Relaxed structures from a DFT study of Cu at the (10-11)[1-210] symmetric tilt grain boundary in hcp Ru

They can include metastable forms and reference structures, such as a clean host or a free molecule. Learned potentials proposed many of the starting structures, and made any amorphous part.

A slab (CuRu140), relaxed in r2SCAN with the first 20 atoms held:
141
Lattice="6.7603 -4.8633 0 6.7603 4.8633 0 0 0 39.89" pbc="T T F"
Ru 7.432 -4.081 17.035
Ru 3.376 0.782 17.035
Ru 6.08 0.782 17.035
Ru 8.784 0.782 17.035
Ru 11.488 0.782 17.035
Ru 6.08 -2.662 18.92
Ru 8.784 -2.662 18.92
Ru 2.024 -0.418 18.92
Ru 4.728 -0.418 18.92
Ru 7.432 -0.418 18.92
Ru 10.136 -0.418 18.92
Ru 12.84 -0.418 18.92
Ru 4.728 2.201 18.92
Ru 7.432 2.201 18.92
Ru 10.136 2.201 18.92
Ru 7.432 -4.086 20.806
Ru 3.376 0.777 20.806
Ru 6.08 0.777 20.806
Ru 8.784 0.777 20.806
Ru 11.488 0.777 20.806
Ru 2.023 -0.717 6.503
Ru 4.727 -0.717 6.503
Ru 7.431 -0.717 6.503
Ru 10.135 -0.717 6.503
Ru 6.079 4.146 6.503
Ru 4.726 -3.375 6.783
Ru 7.43 -3.375 6.783
Ru 3.374 1.489 6.783
Ru 6.078 1.489 6.783
Ru 8.782 1.489 6.783
Ru 3.374 -1.84 8.44
Ru 6.078 -1.84 8.44
Ru 8.782 -1.84 8.44
Ru 4.726 3.024 8.44
Ru 7.43 3.024 8.44
Ru 2.021 0.398 8.765
Ru 4.725 0.397 8.765
Ru 7.429 0.397 8.765
Ru 10.133 0.397 8.765
Ru 12.837 0.397 8.765
Ru 4.726 -2.984 10.515
Ru 7.43 -2.984 10.515
Ru 3.374 1.879 10.515
Ru 6.078 1.879 10.515
Ru 8.782 1.879 10.515
Ru 3.375 -0.74 10.854
Ru 6.079 -0.74 10.854
Ru 8.783 -0.74 10.854
Ru 11.487 -0.74 10.854
Ru 7.431 4.123 10.854
Ru 6.079 -4.108 12.553
Ru 2.023 0.755 12.553
Ru 4.727 0.756 12.553
Ru 7.431 0.756 12.553
Ru 10.135 0.756 12.553
Ru 4.727 -1.864 12.903
Ru 7.431 -1.864 12.904
Ru 10.135 -1.864 12.904
Ru 6.079 2.999 12.904
Ru 8.783 2.999 12.904
Ru 0.671 -0.38 14.626
Ru 3.375 -0.38 14.626
Ru 6.079 -0.38 14.626
Ru 8.783 -0.38 14.626
Ru 11.488 -0.38 14.626
Ru 6.08 -2.996 14.942
Ru 8.784 -2.996 14.942
Ru 4.728 1.867 14.942
Ru 7.432 1.867 14.942
Ru 10.136 1.867 14.942
Ru 4.727 -1.507 16.642
Ru 7.431 -1.507 16.642
Ru 10.135 -1.507 16.642
Ru 6.079 3.356 16.642
Ru 8.783 3.356 16.642
Ru 4.727 -1.509 21.198
Ru 7.431 -1.509 21.198
Ru 10.135 -1.509 21.198
Ru 6.079 3.355 21.198
Ru 8.783 3.355 21.198
Ru 6.08 -2.999 22.897
Ru 8.784 -2.999 22.897
Ru 4.728 1.864 22.896
Ru 7.432 1.864 22.897
Ru 10.136 1.864 22.897
Ru 0.671 -0.382 23.217
Ru 3.375 -0.383 23.218
Ru 6.079 -0.383 23.218
Ru 8.784 -0.383 23.218
Ru 11.488 -0.383 23.218
Ru 4.727 -1.87 24.939
Ru 7.431 -1.87 24.938
Ru 10.135 -1.87 24.939
Ru 6.08 2.994 24.938
Ru 8.783 2.994 24.938
Ru 6.079 -4.113 25.283
Ru 7.431 0.75 25.282
Ru 2.023 0.75 25.283
Ru 4.727 0.751 25.283
Ru 10.135 0.75 25.283
Ru 3.374 -0.742 26.99
Ru 6.079 -0.742 26.992
Ru 8.783 -0.742 26.992
Ru 11.488 -0.742 26.99
Ru 7.431 4.122 26.99
Ru 4.726 -2.988 27.335
Ru 7.431 -2.986 27.335
Ru 3.375 1.876 27.336
Ru 6.079 1.876 27.335
Ru 8.782 1.876 27.335
Ru 2.022 0.383 29.038
Ru 4.728 0.38 29.035
Ru 7.431 0.381 29.04
Ru 10.133 0.38 29.035
Ru 12.84 0.383 29.038
Ru 3.372 -1.862 29.379
Ru 6.081 -1.863 29.384
Ru 8.779 -1.863 29.384
Ru 4.728 3.001 29.378
Ru 7.43 3.002 29.381
Ru 4.718 -3.347 31.119
Ru 7.429 -3.346 31.129
Ru 3.379 1.516 31.119
Ru 6.077 1.522 31.117
Ru 8.78 1.522 31.117
Ru 2.017 -0.717 31.454
Ru 4.727 -0.715 31.453
Ru 7.43 -0.715 31.457
Ru 10.133 -0.715 31.452
Ru 6.082 4.146 31.454
Ru 3.373 -2.257 33.106
Ru 6.056 -2.262 33.113
Ru 8.803 -2.261 33.113
Ru 4.727 2.607 33.104
Ru 7.43 2.606 33.114
Ru 0.67 0.408 33.398
Ru 3.381 0.403 33.386
Ru 6.05 0.418 33.422
Ru 8.81 0.418 33.422
Ru 11.48 0.403 33.386
Cu 7.43 -1.156 34.917
